Relaxed structures from a DFT study of interstitial O in amorphous In-Ga oxide (In:Ga = 1:1)

They can include metastable forms and reference structures, such as a clean host or a free molecule. Learned potentials proposed many of the starting structures, and made any amorphous part.

A periodic cell (Ga36In36O109, charge -2), relaxed in HSE06:
181
Lattice="13.1988 0 0 0 13.1988 0 0 0 13.1988" pbc="T T T"
Ga 7.478 12.271 0.078
O 11.849 3.21 0.246
O 6.442 3.473 0.19
In 12.419 9.677 0.165
In 7.063 7.522 0.261
In 4.96 10.042 0.293
Ga 10.524 12.988 0.34
O 3.07 6.405 0.419
Ga 6.019 1.652 0.494
Ga 5.181 4.783 0.524
O 3.018 9.249 0.542
O 9.068 6.93 0.585
O 11.82 11.723 0.795
O 1.548 11.901 0.967
O 1.285 4.678 1.14
O 12.969 1.118 1.25
In 8.709 3.084 1.327
In 12.421 4.908 1.36
O 6.625 9.22 1.38
O 9.952 1.165 1.472
O 5.994 6.125 1.542
O 4.104 11.227 1.691
Ga 13.194 12.58 1.676
O 4.808 0.994 1.754
O 12.026 6.883 1.835
O 0.55 9.453 1.783
O 4.076 4.085 1.908
Ga 10.246 7.472 1.878
O 10.706 9.247 1.884
Ga 2.347 10.382 1.85
O 7.14 12.248 1.877
Ga 11.621 2.276 2.045
O 10.452 4.043 2.133
O 7.258 1.896 2.225
In 2.732 5.796 2.457
Ga 4.032 2.379 2.636
Ga 13.167 8.027 2.822
In 5.29 12.315 2.908
O 12.848 3.564 2.988
O 7.996 4.335 2.984
Ga 6.946 9.244 3.146
In 8.372 0.324 3.178
O 2.405 1.822 3.318
Ga 5.849 6.24 3.411
O 12.989 12.261 3.45
O 1.131 6.781 3.457
O 9.774 6.758 3.517
O 4.168 7.046 3.534
O 9.987 12.275 3.542
Ga 9.654 4.904 3.582
In 10.591 10.277 3.641
O 11.331 1.565 3.727
O 2.451 10.148 3.694
Ga 6.881 3.092 3.792
Ga 1.209 3.179 3.771
O 7 7.576 3.911
O 5.118 2.528 4.135
O 8.547 9.7 4.139
O 5.655 10.165 4.055
O 2.433 4.508 4.2
O 12.513 9.034 4.239
Ga 11.499 13.023 4.351
In 4 8.907 4.646
In 0.695 10.785 4.63
O 7.005 12.507 4.602
O 4.279 12.95 4.625
O 8.036 1.909 4.709
O 6.012 4.87 4.695
O 10.497 4.267 5.052
In 2.531 0.82 5.186
In 8.751 7.688 5.166
O 0.746 2.343 5.428
O 11.557 11.063 5.4
In 11.823 2.631 5.457
In 4.231 3.867 5.505
In 1.416 6.228 5.478
In 7.468 10.722 5.718
O 2.522 8.025 5.764
O 1.427 12.45 5.793
Ga 5.669 13.08 5.785
O 11.511 0.503 6.045
O 8.449 5.885 6.025
O 0.026 4.781 6.324
O 10.257 8.36 6.435
In 12.146 9.079 6.414
Ga 7.757 1.91 6.519
O 3.213 2.232 6.597
Ga 6.832 5.256 6.644
O 4.986 9.557 6.625
O 5.987 1.379 6.749
Ga 9.66 4.467 6.683
O 2.875 5.085 6.68
O 5.473 6.75 6.739
O 0.808 10.124 6.66
O 7.651 8.867 6.838
O 8.03 3.624 6.977
O 0.206 7.457 7.029
O 6.299 11.834 7.143
In 1.489 3.425 7.219
O 9.027 11.303 7.165
In 10.988 12.122 7.221
O 10.891 3.038 7.294
O 5.385 4.23 7.268
Ga 1.872 8.696 7.388
Ga 1.873 11.702 7.403
O 3.724 12.619 7.4
Ga 6.014 8.299 7.508
O 8.736 0.922 7.701
Ga 4.057 6.042 7.729
Ga 4.678 11.004 7.786
In 12.389 5.821 7.983
O 10.336 5.507 8.092
In 9.393 9.319 8.142
O 2.928 10.265 8.06
In 4.47 1.261 8.24
O 11.488 10.226 8.183
O 2.932 7.414 8.339
Ga 10.207 1.855 8.469
O 7.218 5.57 8.6
In 7.826 12.394 8.661
O 11.249 0.341 8.833
O 1.019 4.844 8.844
O 0.926 12.16 8.94
O 1.217 2.193 9.002
Ga 5.822 4.225 9.122
Ga 8.883 6.075 9.128
O 5.907 8.211 9.343
O 4.443 2.948 9.367
O 1.129 9.064 9.368
O 4.507 5.556 9.486
O 6.26 0.367 9.629
O 9.41 7.782 9.561
In 1.561 6.872 9.741
O 8.272 10.48 9.676
O 4.994 10.813 9.673
Ga 1.496 0.528 9.761
In 12.84 10.474 9.83
O 12.634 6.846 9.861
O 3.333 0.588 9.985
O 9.63 2.508 10.084
Ga 0.833 3.659 10.244
In 2.969 9.845 10.158
O 8.853 13.017 10.409
O 6.829 3.418 10.487
Ga 10.686 13.114 10.523
In 6.632 9.653 10.667
O 11.155 11.351 10.684
In 7.794 1.573 10.777
O 12.395 3.091 10.768
In 4.994 6.966 10.841
O 9.03 5.44 10.898
In 4.863 12.622 10.994
O 3.002 7.892 11.093
In 3.788 2.52 11.245
O 1.194 5.502 11.413
O 0.964 0.25 11.535
In 10.641 3.819 11.549
In 9.564 10.333 11.504
O 3.214 11.318 11.633
Ga 12.809 6.568 11.678
O 1.77 2.989 11.773
Ga 7.535 4.491 11.796
In 9.764 7.252 11.764
O 0.469 10.524 11.79
O 8.171 8.789 11.935
O 11.034 8.891 12.028
O 11.192 0.714 12.075
O 6.418 5.947 12.105
O 5.491 8.546 12.131
O 6.205 11.344 12.241
O 4.842 1.126 12.259
O 4.001 4.359 12.297
O 11.359 5.752 12.348
Ga 1.581 11.871 12.309
In 13.052 1.82 12.435
O 8.885 3.472 12.563
O 0.447 7.843 12.681
O 7.438 0.848 12.764
Ga 2.254 4.77 12.796
Ga 2.274 7.864 12.869
O 9.209 11.75 13.021
